Relaxed structures from a DFT study of these cases:
- an O vacancy with added F near the interface of amorphous Al2O3 on amorphous In3GaZn2O8
- an O vacancy near the interface of amorphous Al2O3 on amorphous In3GaZn2O8

They can include metastable forms and reference structures, such as a clean host or a free molecule. Learned potentials proposed many of the starting structures, and made any amorphous part.

A periodic cell (Al52Ga10In30O157Zn20, charge +1, net moment 1 μB), relaxed in r2SCAN:
269
Lattice="11 0 0 0 11 0 0 0 26.1985" pbc="T T T"
O 0.302 10.035 0.202
O 7.517 9.448 0.285
In 8.204 3.517 0.399
O 5.418 7.094 0.376
In 2.515 3.748 0.646
Zn 6.923 0.237 0.816
Zn 3.564 0.358 0.777
O 9.153 5.207 0.959
Ga 5.684 5.266 0.994
O 5.985 3.239 1.137
In 3.42 7.447 1.107
O 1.29 7.715 1.14
In 9.389 9.094 1.102
O 3.82 5.215 1.413
In 0.052 6.008 1.42
Zn 0.033 2.401 1.639
O 9.163 2.247 1.698
O 3.263 9.675 1.718
O 3.296 2.057 1.904
Zn 1.328 9.715 1.947
O 0.998 3.987 2.255
O 5.855 0.134 2.433
O 9.458 7.467 2.411
O 0.871 0.783 2.565
O 8.868 10.529 2.571
O 6.492 5.717 2.681
Zn 8.431 5.724 2.702
In 5.336 2.144 2.797
O 3.97 7.289 3.135
Zn 4.175 5.227 3.411
Ga 10.328 0.084 3.546
Ga 2.353 1.537 3.462
Zn 8.895 2.757 3.526
In 4.315 9.49 3.539
O 0.602 6.517 3.607
O 0.253 9.432 3.617
O 7.177 1.998 3.919
O 9.454 4.544 3.996
Ga 10.226 7.73 4.119
In 7.297 10.731 4.148
O 4.746 3.562 4.213
O 6.183 8.96 4.195
O 3.613 0.416 4.263
In 0.677 4.451 4.322
Zn 2.348 7.14 4.283
O 10.067 1.541 4.592
In 6.454 6.929 4.567
O 2.688 5.311 4.81
O 1.815 2.6 4.864
O 8.573 7.167 5.021
O 3 8.742 5.19
Zn 1.224 9.494 5.343
O 8.924 10.2 5.541
In 6.388 2.911 5.628
O 6.892 5.024 5.662
O 10.901 8.109 5.893
Zn 4.394 0.532 6.033
O 6.444 0.536 6.011
In 3.237 3.889 6.132
In 8.998 5.05 6.055
O 0.137 4.852 6.322
O 5.211 6.962 6.266
In 9.189 1.077 6.471
Zn 1.263 1.582 6.485
O 4.606 2.396 6.627
O 8.206 3.008 6.765
In 8.938 8.461 6.843
O 1.299 10.662 6.822
Zn 0.447 6.587 7.067
In 3.93 8.292 7.096
Zn 5.923 5.514 7.31
O 10.704 1.917 7.507
O 4.379 10.344 7.61
O 2.204 2.869 7.692
O 9.416 6.484 7.654
O 1.844 7.79 7.859
O 7.227 8.815 7.992
In 6.501 10.837 8.046
O 4.25 4.745 8.092
Ga 0.973 9.495 8.177
O 8.427 0.622 8.427
In 4.077 2.614 8.706
O 10.229 9.197 8.787
In 7.869 2.835 8.866
O 6.913 4.894 8.937
O 6.019 1.774 8.992
In 0.461 3.077 8.982
O 4.414 8.044 9.217
Zn 8.72 5.68 9.259
O 9.589 3.955 9.705
Zn 2.402 7.571 9.8
O 1.852 9.743 9.794
In 3.972 10.173 9.788
In 6.634 8.167 9.88
O 3.31 1.174 10.03
In 4.936 5.289 10.039
In 9.342 0.169 10.235
Ga 10.242 8.102 10.332
O 6.088 10.187 10.264
O 10.914 1.488 10.41
O 1.878 3.684 10.387
O 8.596 7.233 10.481
Zn 1.523 0.51 10.616
O 0.651 6.975 10.598
O 4.695 3.358 10.774
O 8.08 1.836 10.911
Zn 6.107 1.946 11.026
O 3.305 6.341 11.089
O 6.097 6.564 11.228
Ga 3.086 2.713 11.558
O 9.977 9.552 11.561
In 1.544 5.304 11.672
In 9.473 3.143 11.787
O 3.717 9.51 11.903
Zn 7.926 6.383 12.211
In 4.558 7.533 12.345
Zn 5.594 10.407 12.335
O 2.232 1.209 12.352
O 10.902 4.442 12.612
O 7.993 4.492 12.635
O 5.403 1.239 12.665
O 6.26 8.697 12.771
O 2.819 4.026 12.886
O 10.171 1.505 13.149
Ga 9.943 8.912 13.302
In 2.421 9.495 13.511
Ga 0.969 1.412 13.6
O 8.662 7.61 13.591
O 0.616 8.245 13.781
O 3.432 7.723 14.046
Ga 5.955 1.756 14.348
O 5.694 3.668 14.273
Al 7.473 4.092 14.278
Al 0.1 4.25 14.334
Zn 3.905 4.309 14.359
O 7.73 2.301 14.622
In 7.16 8.775 14.619
O 1.289 10.858 14.594
O 0.898 2.763 14.818
O 9.412 9.977 14.823
O 6.244 10.679 14.821
O 1.21 5.476 14.9
In 9.367 1.143 15.029
O 9.495 4.417 15.069
Al 0.751 7.145 15.161
O 7.248 5.595 15.355
O 3.43 9.763 15.685
O 4.039 5.829 15.8
O 4.861 1.515 15.918
Al 3.739 7.725 15.856
O 5.659 7.755 15.927
Al 8.94 5.853 15.955
O 10.123 7.235 15.961
Al 4.953 10.738 15.999
O 2.914 3.584 16.327
O 2.022 7.298 16.33
Al 9.747 8.98 16.348
Al 1.841 10.512 16.309
Al 5.749 5.869 16.382
Al 2.324 5.343 16.476
Al 1.231 2.632 16.595
O 10.313 1.907 16.727
O 8.031 8.78 16.689
O 2.049 1.12 16.926
O 0.308 9.67 16.934
Al 4.399 2.857 17.024
O 0.462 4.188 17.156
O 5.62 4.18 17.232
Al 9.722 3.473 17.385
O 8.791 5.024 17.52
Al 6.501 8.37 17.508
O 5.406 9.893 17.466
O 7.86 2.709 17.72
O 6.623 6.435 17.92
O 3.952 7.734 17.92
Al 7.179 4.361 18.073
O 2.554 10.173 18.193
O 2.468 5.363 18.295
O 4.109 2.004 18.544
Al 4.07 9.369 18.488
Al 0.83 9.536 18.701
Al 2.453 1.075 18.794
Al 7.779 1.419 18.823
O 1.351 2.551 18.823
Al 1.119 4.376 18.989
Al 2.781 6.933 18.99
O 9.943 3.327 19.198
O 1.332 7.913 19.206
O 6.379 0.561 19.252
O 6.788 8.562 19.265
O 10.134 9.015 19.268
O 9.265 0.776 19.407
O 10.958 5.639 19.428
O 0.753 0.183 19.519
Al 10.815 1.808 19.547
Al 7.152 6.833 19.646
O 7.437 4.577 19.825
Al 9.347 4.936 19.935
Al 10.621 7.335 19.888
O 8.857 6.724 19.976
Al 4.933 1.462 20.07
O 4.482 9.422 20.18
Al 9.398 10.225 20.289
Al 6.266 9.913 20.401
O 3.228 0.804 20.494
O 3.479 6.707 20.62
O 1.81 4.268 20.852
O 5.969 6.302 20.86
O 5.869 2.761 20.975
O 7.896 10.185 21.112
O 0.358 1.868 21.274
Al 6.142 4.55 21.269
Al 0.89 0.162 21.452
O 5.497 0.326 21.474
O 1.922 9.741 21.489
O 9.775 4.596 21.625
Al 2.885 5.426 21.648
O 0.054 7.365 21.612
Al 3.674 10.293 21.573
Al 4.9 7.46 21.727
O 10.344 10.372 21.736
O 6.149 8.732 22.007
Al 1.298 3.075 22.058
O 4.31 4.511 22.228
Al 6.46 1.621 22.334
Al 1.597 8.12 22.37
Al 0.035 5.725 22.522
O 3.539 8.418 22.575
O 8.114 2.258 22.686
Al 7.509 9.561 22.717
O 7.132 4.807 22.797
O 1.84 6.289 22.781
O 2.665 2.372 22.994
Al 8.762 4.061 22.976
O 0.589 4.036 23.314
O 3.882 10.884 23.349
O 0.94 0.355 23.424
Al 10.411 9.995 23.446
Al 4.063 3.316 23.502
O 5.054 6.691 23.54
O 8.937 8.889 23.508
O 6.991 0.075 23.605
O 5.501 2.299 23.696
O 9.746 5.854 23.77
Al 2.551 0.835 23.892
O 0.671 8.754 23.855
Al 6.454 5.79 24.123
Al 4.074 8.027 24.209
Al 8.494 1.494 24.273
Al 9.183 7.351 24.431
Al 5.345 10.868 24.367
O 9.775 0.311 24.589
O 9.288 3.333 24.592
O 7.461 7.106 24.801
O 5.335 9.149 24.831
Al 0.015 3.839 24.957
O 3.925 3.378 25.279
O 2.755 7.996 25.327
Al 0.454 0.592 25.402
O 6.393 4.614 25.451
O 2.269 0.61 25.572
Al 5.626 2.615 25.587
Al 0.947 8.368 25.618
O 7.4 1.798 25.651
O 10.193 7.735 25.813
Al 6.499 8.226 25.809
O 5.135 0.791 25.867
O 0.398 2.325 25.86
O 0.957 4.954 25.95

A periodic cell (Al52Ga10In30O157Zn20, charge +2), relaxed in r2SCAN:
269
Lattice="11 0 0 0 11 0 0 0 26.1985" pbc="T T T"
O 0.345 10.101 0.225
O 7.552 9.514 0.262
In 8.216 3.557 0.437
O 5.419 7.173 0.39
In 2.556 3.738 0.654
Zn 3.633 0.335 0.75
Zn 6.955 0.285 0.796
O 9.183 5.233 0.997
Ga 5.699 5.323 1.003
O 6.042 3.251 1.121
In 3.417 7.468 1.13
In 9.398 9.13 1.117
O 1.291 7.757 1.17
O 3.842 5.229 1.415
In 0.072 6.042 1.442
Zn 0.052 2.406 1.642
O 9.184 2.249 1.696
O 3.276 9.684 1.739
O 3.305 2.03 1.896
Zn 1.341 9.753 1.984
O 1.029 3.976 2.274
O 5.859 0.144 2.399
O 9.448 7.502 2.424
O 0.871 0.797 2.586
O 8.86 10.54 2.594
O 6.495 5.74 2.687
Zn 8.432 5.756 2.73
In 5.364 2.149 2.754
O 3.927 7.266 3.172
Zn 4.121 5.183 3.425
Ga 10.33 0.097 3.546
Ga 2.361 1.554 3.479
Zn 8.876 2.722 3.536
O 0.566 6.509 3.626
In 4.255 9.458 3.593
O 0.245 9.444 3.651
O 7.165 1.971 3.946
O 9.418 4.515 4.003
Ga 10.19 7.736 4.138
In 7.249 10.714 4.148
O 4.717 3.512 4.17
O 6.138 8.939 4.194
O 3.531 0.361 4.295
In 0.637 4.431 4.319
Zn 2.305 7.111 4.317
O 10.039 1.512 4.632
In 6.394 6.907 4.59
O 2.659 5.278 4.835
O 1.767 2.58 4.894
O 8.522 7.133 5.015
O 2.932 8.707 5.246
Zn 1.169 9.492 5.399
In 6.282 2.878 5.623
O 8.819 10.169 5.587
O 6.821 4.999 5.671
O 10.83 8.097 5.916
O 6.319 0.499 5.999
Zn 4.287 0.512 6.066
In 8.934 4.988 6.055
In 3.088 3.897 6.242
O 0.092 4.839 6.306
O 5.15 6.941 6.3
In 9.113 1.047 6.49
Zn 1.136 1.582 6.507
O 4.486 2.39 6.629
O 8.088 2.955 6.769
In 8.855 8.41 6.851
O 1.176 10.654 6.889
Zn 0.363 6.559 7.077
In 3.848 8.243 7.149
Zn 5.826 5.455 7.321
O 10.579 1.989 7.508
O 9.329 6.416 7.657
O 4.273 10.304 7.65
O 2.089 2.808 7.762
O 1.75 7.744 7.903
O 7.134 8.762 7.992
In 6.399 10.765 8.017
O 4.126 4.709 8.095
Ga 0.894 9.459 8.229
O 8.322 0.556 8.424
In 3.955 2.514 8.726
O 10.133 9.132 8.787
In 7.741 2.749 8.87
O 6.782 4.796 8.932
O 5.9 1.678 8.967
In 0.345 2.982 9.105
Zn 8.601 5.563 9.235
O 4.327 8.001 9.251
O 9.408 3.828 9.748
Zn 2.216 7.47 9.86
In 6.501 8.106 9.865
O 1.76 9.633 9.864
In 3.884 10.098 9.867
O 3.187 1.081 10.079
In 4.756 5.194 10.063
In 9.218 0.039 10.218
Ga 10.108 7.997 10.305
O 6.015 10.135 10.309
O 10.795 1.321 10.393
O 8.444 7.164 10.391
O 1.747 3.688 10.45
Zn 1.411 0.382 10.739
O 0.469 6.847 10.653
O 4.569 3.244 10.751
O 7.912 1.656 10.946
Zn 5.924 1.744 10.979
O 3.147 6.272 11.104
O 5.965 6.481 11.173
O 9.815 9.43 11.529
Ga 2.923 2.659 11.581
In 9.246 2.962 11.85
In 1.389 5.246 11.907
O 3.697 9.464 11.987
Zn 7.822 6.337 12.108
In 4.451 7.434 12.334
O 2.002 1.227 12.398
Zn 5.572 10.294 12.477
O 10.789 4.006 12.608
O 5.233 1.147 12.694
O 7.926 4.508 12.65
O 6.204 8.538 12.786
O 2.828 3.965 12.893
O 9.98 1.313 13.229
Ga 9.978 8.722 13.248
O 8.688 7.409 13.509
Ga 0.775 1.349 13.734
O 0.695 8.243 13.691
In 2.487 9.446 13.672
O 3.408 7.508 14.066
Ga 5.721 2.014 14.203
O 5.516 3.862 14.244
Al 7.294 4.17 14.239
O 1.06 5.541 14.175
Al 0.029 4.15 14.332
O 7.561 2.397 14.381
Zn 3.685 4.476 14.436
In 8.641 0.651 14.635
In 7.173 8.465 14.594
O 1.294 10.845 14.64
O 9.459 9.721 14.745
O 6.68 10.571 14.673
O 0.864 2.731 14.942
Al 0.84 7.031 14.993
O 9.653 4.421 15.409
O 7.292 5.582 15.398
O 10.263 7.219 15.842
O 3.17 9.412 15.757
Al 3.675 7.646 15.904
O 5.271 1.531 15.984
O 4.064 5.764 15.951
Al 8.975 5.989 16.01
O 5.662 7.684 15.968
Al 6.283 0.102 16.327
O 1.973 6.936 16.311
Al 9.833 8.903 16.315
Al 1.866 10.486 16.317
O 3.054 3.517 16.415
Al 5.769 5.807 16.445
O 8.127 8.405 16.641
O 8.009 0.386 16.729
Al 1.332 2.634 16.709
Al 2.437 5.239 16.805
O 2.137 1.099 16.934
O 0.326 9.678 16.979
Al 4.571 2.808 17.064
O 0.754 4.375 17.109
O 10.499 2.042 17.168
Al 9.925 3.831 17.281
O 5.746 4.132 17.296
Al 6.564 8.245 17.509
O 5.639 9.946 17.479
O 8.183 3.011 17.596
Al 8.896 1.46 17.739
O 8.939 5.338 17.667
O 3.955 7.783 17.93
O 6.615 6.376 17.98
Al 7.33 4.454 18.11
O 2.624 10.222 18.262
Al 4.167 9.455 18.363
O 4.289 1.871 18.558
O 2.63 5.374 18.559
Al 0.883 9.606 18.729
Al 2.51 1.055 18.778
O 1.565 2.642 18.811
Al 2.842 7.026 19.102
O 10.265 3.602 19.18
Al 1.157 4.447 19.152
O 1.403 8.013 19.278
O 6.761 8.493 19.261
O 10.202 9.136 19.318
O 9.335 0.936 19.351
Al 10.932 1.947 19.445
O 0.828 0.287 19.499
O 0.089 5.828 19.511
Al 7.214 6.79 19.697
O 7.517 4.705 19.88
Al 9.465 5.089 19.936
Al 10.662 7.484 19.959
O 8.915 6.846 20.05
O 4.492 9.509 20.132
Al 4.784 1.685 20.236
Al 9.423 10.401 20.234
Al 6.278 9.741 20.457
O 3.221 0.856 20.608
O 3.524 6.8 20.738
O 5.959 0.528 20.897
O 1.844 4.341 20.947
O 6.015 6.384 20.943
O 5.783 2.932 21.044
O 7.954 10.017 21.007
O 0.405 1.987 21.217
Al 6.204 4.655 21.326
Al 0.885 0.28 21.426
O 1.819 9.763 21.46
Al 3.537 10.194 21.514
O 9.834 4.702 21.64
Al 2.901 5.503 21.739
O 0.033 7.475 21.699
O 10.301 10.567 21.739
Al 4.908 7.479 21.819
Al 1.312 3.132 22.11
O 6.103 8.828 22.054
Al 6.615 1.697 22.229
O 4.335 4.643 22.34
Al 1.562 8.186 22.421
Al 0.05 5.806 22.547
O 3.514 8.529 22.605
O 8.207 2.391 22.692
Al 7.577 9.597 22.667
O 1.832 6.379 22.84
O 7.172 4.898 22.856
O 2.721 2.46 23.004
Al 8.837 4.217 23.02
O 4.035 0.011 23.124
O 6.995 0.137 23.415
O 1.023 0.456 23.355
O 0.608 4.101 23.36
Al 10.424 10.089 23.419
Al 4.136 3.363 23.514
O 8.97 8.966 23.521
O 5.564 2.303 23.645
O 5.059 6.806 23.593
Al 2.658 0.873 23.796
O 9.728 5.914 23.786
O 0.69 8.882 23.894
Al 6.46 5.875 24.163
Al 4.069 8.141 24.247
Al 8.641 1.665 24.276
Al 5.415 10.971 24.277
Al 9.189 7.425 24.447
O 9.865 0.414 24.574
O 9.363 3.406 24.646
O 7.465 7.202 24.811
O 5.337 9.266 24.831
Al 0.095 3.867 25.006
O 3.995 3.389 25.289
Al 0.571 0.616 25.373
O 2.754 8.065 25.358
O 2.392 0.542 25.47
O 6.42 4.697 25.483
O 7.46 1.844 25.605
Al 5.684 2.631 25.567
Al 0.956 8.447 25.65
O 5.191 0.827 25.824
O 10.211 7.793 25.824
Al 6.489 8.317 25.813
O 0.547 2.346 25.876
O 1.009 4.994 25.996

A periodic cell (Al52Ga10In30O157Zn20, charge +2), relaxed in r2SCAN:
269
Lattice="11 0 0 0 11 0 0 0 26.1985" pbc="T T T"
O 0.291 10.007 0.201
O 7.52 9.434 0.254
In 8.211 3.475 0.43
O 5.515 7.113 0.601
In 2.545 3.747 0.665
Zn 6.915 0.205 0.815
Zn 3.551 0.337 0.773
O 9.19 5.153 1.007
Ga 5.721 5.24 1.059
In 3.45 7.433 1.11
In 9.372 9.056 1.101
O 5.962 3.168 1.174
O 1.299 7.688 1.156
O 3.846 5.201 1.439
In 0.071 5.981 1.425
Zn 0.051 2.396 1.624
O 9.183 2.206 1.723
O 3.263 9.664 1.733
O 3.295 2.029 1.911
Zn 1.327 9.671 1.947
O 1.018 3.973 2.266
O 9.459 7.445 2.429
O 5.867 0.087 2.451
O 0.879 0.765 2.56
O 8.868 10.485 2.587
Zn 8.457 5.693 2.731
In 5.324 2.093 2.829
O 6.518 5.628 2.773
O 3.967 7.276 3.158
Zn 4.184 5.214 3.433
Ga 10.341 0.073 3.517
Ga 2.355 1.51 3.463
Zn 8.905 2.726 3.544
In 4.336 9.472 3.537
O 0.609 6.502 3.628
O 0.261 9.418 3.629
O 7.181 1.968 3.933
O 9.472 4.505 4.033
Ga 10.234 7.718 4.131
O 4.742 3.537 4.24
O 6.186 8.941 4.247
In 7.314 10.701 4.167
O 3.644 0.416 4.271
In 0.687 4.439 4.334
Zn 2.353 7.132 4.293
O 10.063 1.492 4.604
In 6.473 6.908 4.591
O 2.696 5.301 4.833
O 1.817 2.577 4.863
O 8.591 7.142 5.045
O 3.012 8.741 5.205
Zn 1.232 9.485 5.35
In 6.409 2.901 5.633
O 8.912 10.167 5.59
O 6.911 5.007 5.704
O 10.917 8.096 5.907
Zn 4.423 0.519 6.044
O 6.469 0.525 6.036
In 3.254 3.844 6.109
In 9.019 5.03 6.08
O 0.158 4.842 6.344
O 5.228 6.945 6.289
In 9.2 1.045 6.492
Zn 1.268 1.567 6.487
O 4.635 2.384 6.647
O 8.214 2.982 6.784
O 1.296 10.654 6.832
In 8.959 8.436 6.869
Zn 0.477 6.578 7.069
In 3.954 8.288 7.099
Zn 5.924 5.489 7.332
O 10.704 1.959 7.474
O 4.407 10.334 7.623
O 2.225 2.849 7.689
O 9.434 6.466 7.677
O 1.876 7.779 7.864
O 7.247 8.802 8.019
O 4.26 4.746 8.129
In 6.53 10.826 8.061
Ga 0.995 9.477 8.181
O 8.457 0.602 8.469
In 4.098 2.623 8.711
O 10.256 9.168 8.779
In 7.882 2.828 8.874
O 6.037 1.768 9.004
In 0.475 3.072 8.971
O 6.922 4.889 8.967
O 4.443 8.046 9.226
Zn 8.719 5.684 9.28
O 9.6 3.955 9.705
Zn 2.435 7.588 9.81
O 1.893 9.729 9.789
In 4.013 10.173 9.804
In 6.652 8.171 9.899
O 3.349 1.17 10.024
In 4.945 5.301 10.068
In 9.355 0.199 10.295
Ga 10.248 8.109 10.336
O 6.119 10.185 10.291
O 10.965 1.456 10.355
O 1.878 3.705 10.375
O 8.605 7.238 10.502
Zn 1.57 0.507 10.583
O 0.673 7.007 10.602
O 4.697 3.369 10.787
O 8.088 1.86 10.918
Zn 6.104 1.932 11.023
O 3.326 6.368 11.118
O 6.103 6.593 11.24
Ga 3.085 2.74 11.552
O 9.969 9.553 11.556
In 1.545 5.334 11.652
In 9.428 3.23 11.788
O 3.733 9.533 11.925
O 2.235 1.238 12.33
Zn 7.934 6.444 12.269
In 4.59 7.566 12.381
Zn 5.615 10.408 12.412
O 7.941 4.532 12.616
O 10.876 4.533 12.584
O 5.396 1.252 12.657
O 6.313 8.698 12.824
O 2.784 4.053 12.878
O 10.146 1.598 13.072
Ga 9.909 8.961 13.341
Ga 0.93 1.482 13.524
In 2.378 9.508 13.492
O 8.72 7.563 13.679
O 0.572 8.302 13.867
O 3.414 7.765 14.043
Ga 5.928 1.783 14.344
O 5.666 3.698 14.265
Al 7.449 4.13 14.269
Al 0.055 4.324 14.305
Zn 3.894 4.331 14.327
O 1.226 10.918 14.528
O 7.695 2.346 14.61
O 9.145 10.102 14.588
In 7.273 8.898 14.664
O 0.863 2.827 14.752
O 6.16 10.716 14.805
In 9.306 1.136 14.938
O 9.449 4.48 15.016
O 1.123 5.549 14.951
Al 0.66 7.226 15.271
O 7.218 5.622 15.355
O 3.363 9.811 15.685
O 4.024 5.876 15.771
Al 3.727 7.776 15.839
O 4.812 1.553 15.907
O 5.651 7.816 15.924
Al 8.903 5.862 15.972
Al 4.897 10.776 15.999
O 10.092 7.236 16.216
Al 1.767 10.576 16.221
O 2.873 3.614 16.274
Al 2.325 5.378 16.414
Al 5.733 5.921 16.36
O 2.015 7.337 16.358
Al 1.163 2.645 16.505
O 10.252 1.898 16.643
O 8.024 8.884 16.789
O 1.996 1.152 16.911
O 0.327 9.694 16.937
Al 4.369 2.913 16.984
Al 9.746 8.802 17.085
O 0.39 4.122 17.182
O 5.579 4.23 17.213
Al 9.668 3.421 17.398
O 8.75 4.986 17.517
Al 6.464 8.398 17.513
O 5.367 9.934 17.474
O 7.787 2.704 17.734
O 6.609 6.478 17.894
O 3.92 7.775 17.911
Al 7.129 4.366 18.064
O 2.411 5.359 18.228
O 2.58 10.25 18.252
O 4.105 2.071 18.517
Al 4.061 9.391 18.504
Al 0.908 9.601 18.676
Al 2.477 1.137 18.76
Al 7.761 1.407 18.82
O 1.312 2.519 18.887
Al 2.68 6.948 18.871
Al 1.104 4.345 18.965
O 10.003 8.99 18.994
O 9.86 3.278 19.219
O 1.242 7.944 19.15
O 6.36 0.549 19.251
O 6.726 8.556 19.283
O 9.243 0.745 19.384
O 10.934 5.605 19.403
O 0.673 0.125 19.576
Al 10.786 1.793 19.599
Al 7.118 6.793 19.641
O 7.369 4.683 19.813
Al 9.307 4.926 19.912
O 8.848 6.748 19.93
Al 10.61 7.288 19.86
Al 4.949 1.529 20.04
O 4.455 9.332 20.238
Al 9.406 10.193 20.236
O 3.253 0.842 20.442
Al 6.291 9.944 20.405
O 3.362 6.735 20.493
O 1.8 4.26 20.828
O 5.866 6.367 20.848
O 5.884 2.786 20.97
O 7.92 10.153 21.105
O 0.346 1.833 21.313
Al 6.054 4.61 21.318
Al 4.755 7.712 21.33
O 5.467 0.343 21.443
Al 0.876 0.119 21.492
O 2.003 9.753 21.519
O 9.733 4.607 21.603
Al 2.868 5.456 21.598
O 0.053 7.379 21.565
Al 3.704 10.437 21.554
O 10.368 10.235 21.689
O 6.103 8.751 21.997
Al 1.308 3.066 22.051
O 4.286 4.53 22.172
Al 6.438 1.634 22.363
Al 1.616 8.098 22.379
Al 0.012 5.709 22.5
O 3.541 8.219 22.587
O 8.105 2.246 22.69
O 1.793 6.254 22.747
Al 7.482 9.533 22.718
O 7.103 4.821 22.815
O 2.683 2.385 23.003
Al 8.742 4.071 22.976
O 0.555 4.011 23.293
O 3.881 10.865 23.34
O 0.95 0.329 23.409
Al 10.381 9.932 23.433
Al 4.061 3.385 23.524
O 8.907 8.849 23.502
O 6.93 0.046 23.577
O 5.507 2.373 23.699
O 9.727 5.838 23.75
O 0.661 8.72 23.848
Al 2.558 0.839 23.896
O 4.923 6.382 24.032
Al 6.47 5.715 24.235
Al 4.07 7.853 24.22
Al 8.52 1.512 24.282
Al 9.17 7.32 24.445
Al 5.327 10.757 24.386
O 9.77 0.277 24.545
O 9.277 3.321 24.59
O 7.47 7.065 24.846
O 5.315 9.046 24.824
Al 0.017 3.802 24.949
O 3.938 3.368 25.306
O 2.745 7.992 25.345
Al 0.445 0.552 25.387
O 2.26 0.592 25.567
Al 5.63 2.574 25.606
O 6.519 4.548 25.566
Al 0.951 8.342 25.625
O 7.409 1.751 25.661
O 5.126 0.742 25.847
O 0.36 2.279 25.845
O 10.199 7.701 25.815
Al 6.49 8.176 25.839
O 0.966 4.907 25.948
